Relaxed structures from a DFT study of the step AsH3(g) → AsH2* + H* (at two bonded surface atoms (bare Ge and bare Ge)) on otherwise H-covered Ge(110)

They can include metastable forms, forms that only their symmetry keeps from distorting, and reference structures, such as a clean host or a free molecule. Many lattices were held, and may come from another functional. Learned potentials proposed many of the starting structures, and made any amorphous part.

A slab (60 Ge and 22 H atoms), relaxed in r2SCAN+rVV10 with the first 24 atoms held:
82
Lattice="12.0007 0 0 0 11.3144 0 0 0 20" pbc="T T F"
H 0 0.889 4.75
H 4 0.889 4.75
H 8.001 0.889 4.75
H 2 3.354 4.75
H 6 3.354 4.75
H 10.001 3.354 4.75
H 0 6.546 4.75
H 4 6.546 4.75
H 8.001 6.546 4.75
H 2 9.011 4.75
H 6 9.011 4.75
H 10.001 9.011 4.75
Ge 0 0 6.007
Ge 4 0 6.007
Ge 8.001 0 6.007
Ge 2 4.243 6.007
Ge 6 4.243 6.007
Ge 10.001 4.243 6.007
Ge 0 5.657 6.007
Ge 4 5.657 6.007
Ge 8.001 5.657 6.007
Ge 2 9.9 6.007
Ge 6 9.9 6.007
Ge 10.001 9.9 6.007
Ge 4.007 1.413 7.992
Ge 7.992 1.41 7.997
Ge 11.997 1.414 7.992
Ge 2 2.817 7.984
Ge 6 2.836 7.995
Ge 9.996 2.827 7.993
Ge 0.002 7.078 7.985
Ge 4.003 7.072 7.999
Ge 8.003 7.074 7.993
Ge 2.004 8.487 7.992
Ge 6.003 8.486 7.995
Ge 10.002 8.492 7.996
Ge 0.013 0.012 9.997
Ge 4.013 0.003 9.99
Ge 7.991 0.003 10.005
Ge 6.001 4.244 9.994
Ge 9.998 4.247 9.985
Ge 2.009 4.255 9.967
Ge 0 5.664 9.98
Ge 4.005 5.669 10.013
Ge 7.998 5.667 9.993
Ge 2.012 9.903 9.987
Ge 5.993 9.874 10.01
Ge 10.003 9.917 9.988
Ge 11.991 7.116 11.948
Ge 0.007 1.432 11.999
Ge 4.041 1.418 11.986
Ge 7.997 1.43 11.998
Ge 2.036 2.825 11.993
Ge 10.01 2.838 11.984
Ge 6.013 2.871 12.013
Ge 7.999 7.066 12.002
Ge 5.971 8.446 12.02
Ge 2.01 8.493 11.986
Ge 9.976 8.509 11.984
Ge 3.946 6.992 12.083
Ge 2.243 4.625 13.627
Ge 0.058 5.659 13.922
Ge 5.951 4.328 13.971
Ge 10.046 4.271 13.953
Ge 8.02 5.629 13.972
Ge 2 9.919 13.964
Ge 5.997 9.905 13.979
Ge 9.999 9.928 13.967
Ge 0.004 11.309 13.968
Ge 4.003 11.303 13.965
Ge 7.994 11.305 13.968
Ge 4.108 5.957 14.437
H 0.007 0.905 15.223
H 3.995 0.909 15.212
H 7.985 0.886 15.232
H 6.065 3.373 15.186
H 10.084 3.375 15.216
H 0.1 6.582 15.166
H 8.052 6.557 15.213
H 1.999 9.016 15.222
H 10.008 9.017 15.22
H 6.003 9.026 15.254

A slab (60 Ge and 22 H atoms), relaxed in rev-vdW-DF2 with the first 24 atoms held:
82
Lattice="12.0007 0 0 0 11.3144 0 0 0 20" pbc="T T F"
H 0 0.889 4.75
H 4 0.889 4.75
H 8.001 0.889 4.75
H 2 3.354 4.75
H 6 3.354 4.75
H 10.001 3.354 4.75
H 0 6.546 4.75
H 4 6.546 4.75
H 8.001 6.546 4.75
H 2 9.011 4.75
H 6 9.011 4.75
H 10.001 9.011 4.75
Ge 0 0 6.007
Ge 4 0 6.007
Ge 8.001 0 6.007
Ge 2 4.243 6.007
Ge 6 4.243 6.007
Ge 10.001 4.243 6.007
Ge 0 5.657 6.007
Ge 4 5.657 6.007
Ge 8.001 5.657 6.007
Ge 2 9.9 6.007
Ge 6 9.9 6.007
Ge 10.001 9.9 6.007
Ge 4.007 1.403 8.033
Ge 7.987 1.396 8.044
Ge 11.997 1.401 8.035
Ge 1.998 2.829 8.024
Ge 5.998 2.85 8.039
Ge 9.994 2.836 8.038
Ge 0.001 7.068 8.029
Ge 4.003 7.062 8.046
Ge 8.005 7.065 8.037
Ge 2.005 8.5 8.037
Ge 6.003 8.498 8.04
Ge 10.002 8.509 8.043
Ge 0.018 0.027 10.094
Ge 4.013 0.017 10.082
Ge 7.982 0.013 10.105
Ge 2.009 4.243 10.05
Ge 6 4.239 10.085
Ge 9.998 4.24 10.073
Ge 0.001 5.676 10.072
Ge 4.002 5.682 10.112
Ge 7.999 5.68 10.083
Ge 2.015 9.894 10.08
Ge 5.985 9.855 10.109
Ge 10.002 9.914 10.085
Ge 0.012 1.433 12.142
Ge 4.041 1.413 12.124
Ge 7.99 1.424 12.145
Ge 2.042 2.861 12.13
Ge 10.007 2.855 12.12
Ge 7.997 7.046 12.147
Ge 11.987 7.105 12.089
Ge 2.012 8.504 12.128
Ge 9.969 8.525 12.126
Ge 6.009 2.9 12.162
Ge 5.958 8.442 12.166
Ge 3.929 6.951 12.255
Ge 2.271 4.635 13.836
Ge 10.047 4.256 14.149
Ge 0.068 5.668 14.121
Ge 0.004 0.018 14.168
Ge 4.004 0.01 14.16
Ge 7.992 0.007 14.17
Ge 5.92 4.329 14.177
Ge 8.009 5.631 14.175
Ge 2 9.911 14.161
Ge 5.995 9.889 14.176
Ge 10 9.916 14.168
Ge 4.114 6.007 14.693
H 0.085 6.657 15.345
H 0.009 0.98 15.412
H 3.997 0.985 15.395
H 7.977 0.953 15.425
H 6.055 3.315 15.362
H 10.092 3.298 15.396
H 8.054 6.626 15.396
H 2.001 8.956 15.409
H 5.997 8.962 15.446
H 10.011 8.953 15.41

A slab (60 Ge and 22 H atoms), relaxed in PBEsol with the first 24 atoms held:
82
Lattice="12.0007 0 0 0 11.3144 0 0 0 20" pbc="T T F"
H 0 0.889 4.75
H 4 0.889 4.75
H 8.001 0.889 4.75
H 2 3.354 4.75
H 6 3.354 4.75
H 10.001 3.354 4.75
H 0 6.546 4.75
H 4 6.546 4.75
H 8.001 6.546 4.75
H 2 9.011 4.75
H 6 9.011 4.75
H 10.001 9.011 4.75
Ge 0 0 6.007
Ge 4 0 6.007
Ge 8.001 0 6.007
Ge 2 4.243 6.007
Ge 6 4.243 6.007
Ge 10.001 4.243 6.007
Ge 0 5.657 6.007
Ge 4 5.657 6.007
Ge 8.001 5.657 6.007
Ge 2 9.9 6.007
Ge 6 9.9 6.007
Ge 10.001 9.9 6.007
Ge 4.007 1.41 8.002
Ge 7.991 1.405 8.01
Ge 11.998 1.41 8.003
Ge 1.999 2.821 7.993
Ge 6 2.84 8.005
Ge 9.996 2.83 8.006
Ge 0.001 7.074 7.997
Ge 4.002 7.069 8.01
Ge 8.003 7.071 8.004
Ge 2.004 8.492 8.004
Ge 6.002 8.49 8.006
Ge 10.001 8.498 8.008
Ge 0.015 0.017 10.025
Ge 4.013 0.008 10.016
Ge 7.987 0.007 10.035
Ge 6.001 4.242 10.018
Ge 9.998 4.244 10.011
Ge 2.008 4.251 9.99
Ge 0 5.667 10.007
Ge 4.003 5.672 10.038
Ge 7.999 5.67 10.018
Ge 2.013 9.901 10.013
Ge 5.989 9.866 10.038
Ge 10.002 9.916 10.016
Ge 0.008 1.432 12.043
Ge 4.043 1.417 12.026
Ge 7.992 1.427 12.044
Ge 2.038 2.836 12.032
Ge 10.007 2.842 12.026
Ge 7.996 7.058 12.044
Ge 11.989 7.113 11.989
Ge 2.009 8.497 12.026
Ge 9.971 8.514 12.024
Ge 6.011 2.883 12.058
Ge 3.935 6.975 12.13
Ge 5.962 8.44 12.058
Ge 2.258 4.647 13.661
Ge 5.928 4.337 14.025
Ge 10.044 4.271 14.008
Ge 8.009 5.626 14.029
Ge 0.064 5.659 13.975
Ge 2 9.917 14.019
Ge 5.992 9.895 14.03
Ge 9.997 9.924 14.023
Ge 0.002 11.313 14.027
Ge 4.003 11.307 14.018
Ge 7.988 11.304 14.026
Ge 4.107 5.985 14.501
H 6.043 3.368 15.24
H 0.108 6.606 15.22
H 0.001 0.924 15.288
H 4.002 0.928 15.273
H 7.974 0.9 15.297
H 10.09 3.357 15.276
H 8.046 6.579 15.271
H 2.004 8.992 15.279
H 5.991 8.996 15.31
H 10.007 8.994 15.281

A slab (1 As, 60 Ge and 25 H atoms), relaxed in r2SCAN+rVV10 with the first 24 atoms held:
86
Lattice="12.0007 0 0 0 11.3144 0 0 0 21" pbc="T T F"
H 0 0.889 4.75
H 4 0.889 4.75
H 8.001 0.889 4.75
H 2 3.354 4.75
H 6 3.354 4.75
H 10.001 3.354 4.75
H 0 6.546 4.75
H 4 6.546 4.75
H 8.001 6.546 4.75
H 2 9.011 4.75
H 6 9.011 4.75
H 10.001 9.011 4.75
Ge 0 0 6.007
Ge 4 0 6.007
Ge 8.001 0 6.007
Ge 2 4.243 6.007
Ge 6 4.243 6.007
Ge 10.001 4.243 6.007
Ge 0 5.657 6.007
Ge 4 5.657 6.007
Ge 8.001 5.657 6.007
Ge 2 9.9 6.007
Ge 6 9.9 6.007
Ge 10.001 9.9 6.007
Ge 0.001 1.416 7.992
Ge 4 1.413 7.996
Ge 8 1.416 7.992
Ge 2.002 2.832 7.994
Ge 5.999 2.831 7.993
Ge 10.001 2.831 7.993
Ge 0.002 7.073 7.991
Ge 4 7.071 7.999
Ge 8 7.072 7.992
Ge 2.001 8.486 7.992
Ge 6 8.485 7.992
Ge 10.001 8.483 7.991
Ge 2.004 4.245 9.992
Ge 5.999 4.246 9.99
Ge 10.003 4.254 9.984
Ge 0.005 5.666 9.992
Ge 4.002 5.669 10.012
Ge 8 5.665 9.993
Ge 2.001 9.895 9.992
Ge 6.001 9.893 9.993
Ge 10.001 9.893 9.989
Ge 4.001 11.309 9.992
Ge 8.003 11.311 9.985
Ge 11.999 11.311 9.984
Ge 4.002 1.401 11.994
Ge 8.01 1.425 11.968
Ge 11.991 1.421 11.969
Ge 2 2.815 11.976
Ge 6.001 2.82 11.975
Ge 10.002 2.845 11.975
Ge 0.001 7.075 11.996
Ge 3.999 7.08 12.031
Ge 8.002 7.071 11.998
Ge 1.997 8.495 12.003
Ge 6.005 8.492 12.004
Ge 10.001 8.491 11.997
Ge 8.015 0.022 13.953
Ge 11.993 0.018 13.954
Ge 2.001 4.234 13.951
Ge 5.999 4.237 13.951
Ge 10.003 4.257 13.964
Ge 0.009 5.637 13.965
Ge 3.999 5.623 14.006
Ge 7.995 5.634 13.969
Ge 1.98 9.94 13.971
Ge 6.029 9.942 13.968
Ge 10.002 9.935 13.966
Ge 4.003 11.297 13.987
H 4.004 0.9 15.235
H 8.016 0.931 15.207
H 11.987 0.929 15.206
H 1.991 3.34 15.211
H 6.006 3.338 15.207
H 10.006 3.342 15.214
H 0.009 6.539 15.225
H 7.983 6.535 15.23
H 1.916 9.049 15.233
H 9.999 9.04 15.23
H 6.106 9.053 15.233
H 4.156 8.058 15.745
As 3.986 6.635 16.244
H 2.47 6.778 16.228

A slab (1 As, 60 Ge and 25 H atoms), relaxed in rev-vdW-DF2 with the first 24 atoms held:
86
Lattice="12.0007 0 0 0 11.3144 0 0 0 21" pbc="T T F"
H 0 0.889 4.75
H 4 0.889 4.75
H 8.001 0.889 4.75
H 2 3.354 4.75
H 6 3.354 4.75
H 10.001 3.354 4.75
H 0 6.546 4.75
H 4 6.546 4.75
H 8.001 6.546 4.75
H 2 9.011 4.75
H 6 9.011 4.75
H 10.001 9.011 4.75
Ge 0 0 6.007
Ge 4 0 6.007
Ge 8.001 0 6.007
Ge 2 4.243 6.007
Ge 6 4.243 6.007
Ge 10.001 4.243 6.007
Ge 0 5.657 6.007
Ge 4 5.657 6.007
Ge 8.001 5.657 6.007
Ge 2 9.9 6.007
Ge 6 9.9 6.007
Ge 10.001 9.9 6.007
Ge 0.002 1.404 8.036
Ge 4 1.401 8.039
Ge 7.998 1.403 8.036
Ge 2.003 2.843 8.038
Ge 5.997 2.843 8.038
Ge 10.001 2.84 8.036
Ge 0.004 7.063 8.033
Ge 4 7.059 8.046
Ge 7.997 7.063 8.034
Ge 2.003 8.498 8.038
Ge 5.998 8.498 8.038
Ge 10 8.493 8.033
Ge 4.001 0.007 10.085
Ge 8 0.003 10.077
Ge 11.998 0.003 10.075
Ge 2.006 4.238 10.082
Ge 5.996 4.24 10.081
Ge 10.002 4.249 10.07
Ge 0.006 5.678 10.081
Ge 4.001 5.686 10.114
Ge 7.997 5.678 10.082
Ge 2.003 9.882 10.091
Ge 5.997 9.879 10.091
Ge 9.999 9.879 10.08
Ge 4.004 1.39 12.134
Ge 8.013 1.416 12.103
Ge 11.986 1.41 12.104
Ge 1.998 2.826 12.111
Ge 6.002 2.837 12.115
Ge 10.001 2.865 12.111
Ge 0 7.058 12.137
Ge 8 7.055 12.14
Ge 9.999 8.5 12.139
Ge 3.996 7.062 12.196
Ge 1.995 8.508 12.156
Ge 6.003 8.502 12.153
Ge 8.022 0.046 14.149
Ge 2.001 4.209 14.142
Ge 5.992 4.219 14.149
Ge 4.003 0.002 14.187
Ge 11.986 0.042 14.152
Ge 10 4.239 14.166
Ge 0.013 5.64 14.162
Ge 3.993 5.618 14.221
Ge 7.985 5.641 14.168
Ge 1.973 9.937 14.175
Ge 6.036 9.939 14.167
Ge 10.003 9.919 14.165
H 4.006 0.974 15.422
H 8.028 1.007 15.392
H 11.973 1.007 15.392
H 1.979 3.261 15.381
H 6.011 3.267 15.384
H 10.003 3.265 15.4
H 0.018 6.595 15.412
H 7.973 6.597 15.417
H 1.902 9.001 15.431
H 6.126 9.004 15.425
H 9.999 8.973 15.421
H 4.242 8.054 15.983
H 2.447 6.878 16.405
As 3.963 6.635 16.485

A slab (1 As, 60 Ge and 25 H atoms), relaxed in PBEsol with the first 24 atoms held:
86
Lattice="12.0007 0 0 0 11.3144 0 0 0 21" pbc="T T F"
H 0 0.889 4.75
H 4 0.889 4.75
H 8.001 0.889 4.75
H 2 3.354 4.75
H 6 3.354 4.75
H 10.001 3.354 4.75
H 0 6.546 4.75
H 4 6.546 4.75
H 8.001 6.546 4.75
H 2 9.011 4.75
H 6 9.011 4.75
H 10.001 9.011 4.75
Ge 0 0 6.007
Ge 4 0 6.007
Ge 8.001 0 6.007
Ge 2 4.243 6.007
Ge 6 4.243 6.007
Ge 10.001 4.243 6.007
Ge 0 5.657 6.007
Ge 4 5.657 6.007
Ge 8.001 5.657 6.007
Ge 2 9.9 6.007
Ge 6 9.9 6.007
Ge 10.001 9.9 6.007
Ge 0.001 1.411 8.002
Ge 4 1.41 8.004
Ge 7.999 1.411 8.003
Ge 2.002 2.834 8.003
Ge 5.999 2.834 8.004
Ge 10 2.832 8.003
Ge 0.002 7.07 8.001
Ge 4 7.067 8.01
Ge 7.998 7.069 8.001
Ge 2.002 8.49 8.004
Ge 5.999 8.489 8.003
Ge 10 8.486 8.001
Ge 4.001 -0.001 10.015
Ge 2.004 4.242 10.013
Ge 5.998 4.244 10.014
Ge 10.001 4.251 10.006
Ge 0.004 5.668 10.014
Ge 4 5.673 10.039
Ge 7.998 5.668 10.015
Ge 2.001 9.889 10.02
Ge 5.998 9.887 10.02
Ge 9.999 9.887 10.013
Ge 8.001 11.312 10.01
Ge 11.998 11.311 10.008
Ge 4.003 1.402 12.027
Ge 8.01 1.421 12.008
Ge 11.99 1.414 12.008
Ge 1.998 2.818 12.009
Ge 6.002 2.829 12.016
Ge 10.002 2.849 12.014
Ge 0 7.067 12.034
Ge 8 7.064 12.036
Ge 1.996 8.497 12.048
Ge 6.002 8.492 12.046
Ge 9.999 8.491 12.034
Ge 3.995 7.071 12.078
Ge 8.017 0.023 14.008
Ge 11.991 0.018 14.011
Ge 2.001 4.223 13.998
Ge 5.993 4.236 14.008
Ge 10.002 4.25 14.021
Ge 0.012 5.632 14.017
Ge 7.99 5.632 14.022
Ge 1.983 9.938 14.029
Ge 6.025 9.943 14.02
Ge 10.002 9.925 14.018
Ge 4.002 11.308 14.034
Ge 3.991 5.618 14.064
H 4.005 0.929 15.288
H 8.022 0.949 15.268
H 11.98 0.949 15.268
H 1.984 3.309 15.254
H 6.007 3.319 15.261
H 10.004 3.315 15.274
H 0.025 6.552 15.284
H 7.982 6.554 15.286
H 1.942 9.028 15.298
H 6.081 9.039 15.295
H 9.998 9.012 15.288
H 4.28 8.037 15.787
H 2.435 6.93 16.162
As 3.935 6.636 16.299
